Relaxed structures: Im-3m Fe(110) on Pm-3m CsBr(110)

9 cells of Fe(110) on 2 of CsBr(110), with [1-1-1] along [1-11]; the film is strained by −0.3% and −0.3% in the plane and +0.3% along its normal. The learned potential PET-MAD placed the film on the substrate, for up to three pairs of terminations. DFT then relaxed up to 6 Å on each side of the interface, with the rest of the substrate held and the rest of the film rigid, and the same atoms of each slab alone.

The interface (Br12Cs12Fe54), relaxed in r2SCAN+rVV10:
78
Lattice="4.2709 6.04 0 -4.2709 6.04 0 0 0 43.2" pbc="T T F"
Cs 0 3.019 7.487
Br -2.136 6.035 7.473
Br 2.135 6.035 7.473
Cs 0 9.059 7.487
Br 2.127 3.018 10.491
Cs -4.26 6.049 10.497
Cs 0.011 6.049 10.497
Br 2.127 9.058 10.491
Cs 0 3.02 13.526
Br -2.135 6.04 13.526
Br 2.135 6.04 13.526
Cs 0 9.06 13.526
Cs 0 0 16.547
Br -2.135 3.02 16.547
Br 2.135 3.02 16.547
Cs 0 6.04 16.547
Br -2.132 6.043 19.516
Br 2.139 6.045 19.508
Cs 0.002 9.066 19.538
Cs 0.003 3.024 19.729
Cs 0.022 6.29 22.444
Cs -0.012 11.854 22.449
Br 1.98 3.005 22.86
Br -1.966 3.057 22.875
Fe -0.714 1.987 25.564
Fe 0.71 4.097 25.568
Fe -1.706 4.757 25.564
Fe -2.571 7.365 25.563
Fe 1.17 8.732 25.558
Fe -1.174 9.433 25.559
Fe 2.135 6.061 25.725
Fe -0.221 6.706 25.724
Fe 0.218 11.457 25.721
Fe 1.184 2.705 27.581
Fe -1.188 3.378 27.582
Fe -2.137 6.062 27.646
Fe -0.724 8.09 27.638
Fe 0.722 10.073 27.638
Fe -0.246 0.712 27.66
Fe 2.624 4.706 27.655
Fe 0.243 5.372 27.661
Fe 1.644 7.418 27.655
Fe -1.653 4.711 29.648
Fe -2.62 7.413 29.647
Fe -0.722 2.047 29.653
Fe 0.72 4.036 29.654
Fe 2.134 6.062 29.666
Fe -0.245 6.736 29.66
Fe 1.182 8.748 29.665
Fe -1.185 9.416 29.665
Fe 0.242 11.428 29.66
Fe -0.239 0.693 31.679
Fe 1.185 2.707 31.679
Fe -1.188 3.378 31.679
Fe 2.609 4.72 31.679
Fe 0.236 5.391 31.679
Fe -2.137 6.062 31.679
Fe 1.66 7.404 31.679
Fe -0.713 8.075 31.679
Fe 0.711 10.089 31.679
Fe -0.713 2.035 33.703
Fe 0.711 4.049 33.703
Fe -1.662 4.72 33.703
Fe 2.134 6.062 33.703
Fe -0.239 6.733 33.703
Fe -2.611 7.404 33.703
Fe 1.185 8.746 33.703
Fe -1.188 9.418 33.703
Fe 0.236 11.431 33.703
Fe -0.239 0.693 35.728
Fe 1.185 2.707 35.728
Fe -1.188 3.378 35.728
Fe 2.609 4.72 35.728
Fe 0.236 5.391 35.728
Fe -2.137 6.062 35.728
Fe 1.66 7.404 35.728
Fe -0.713 8.075 35.728
Fe 0.711 10.089 35.728

The strained slab of Im-3m Fe(110) alone (Fe54), relaxed in r2SCAN+rVV10:
54
Lattice="4.2709 6.04 0 -4.2709 6.04 0 0 0 24" pbc="T T F"
Fe -0.712 2.04 6.954
Fe 0.712 4.053 6.954
Fe -1.661 4.725 6.954
Fe 2.135 6.067 6.954
Fe -0.238 6.738 6.954
Fe -2.61 7.409 6.954
Fe 1.186 8.751 6.954
Fe -1.187 9.422 6.954
Fe 0.237 11.436 6.954
Fe -0.238 0.698 8.965
Fe 1.186 2.711 8.965
Fe -1.187 3.382 8.965
Fe 2.61 4.725 8.965
Fe 0.237 5.396 8.965
Fe -2.136 6.067 8.965
Fe 1.661 7.409 8.965
Fe -0.712 8.08 8.965
Fe 0.712 10.094 8.965
Fe -0.712 2.04 10.988
Fe 0.711 4.053 10.988
Fe -1.661 4.725 10.988
Fe 2.135 6.067 10.988
Fe -0.238 6.738 10.988
Fe -2.61 7.409 10.988
Fe 1.186 8.751 10.988
Fe -1.187 9.422 10.988
Fe 0.237 11.436 10.988
Fe -0.238 0.698 13.012
Fe 1.186 2.711 13.012
Fe -1.187 3.382 13.012
Fe 2.61 4.725 13.012
Fe 0.237 5.396 13.012
Fe -2.136 6.067 13.012
Fe 1.661 7.409 13.012
Fe -0.712 8.08 13.012
Fe 0.712 10.094 13.012
Fe -0.712 2.04 15.037
Fe 0.711 4.053 15.037
Fe -1.661 4.725 15.037
Fe 2.135 6.067 15.037
Fe -0.238 6.738 15.037
Fe -2.61 7.409 15.037
Fe 1.186 8.751 15.037
Fe -1.187 9.422 15.037
Fe 0.237 11.436 15.037
Fe -0.238 0.698 17.062
Fe 1.186 2.711 17.062
Fe -1.187 3.382 17.062
Fe 2.61 4.725 17.062
Fe 0.237 5.396 17.062
Fe -2.136 6.067 17.062
Fe 1.661 7.409 17.062
Fe -0.712 8.08 17.062
Fe 0.712 10.094 17.062
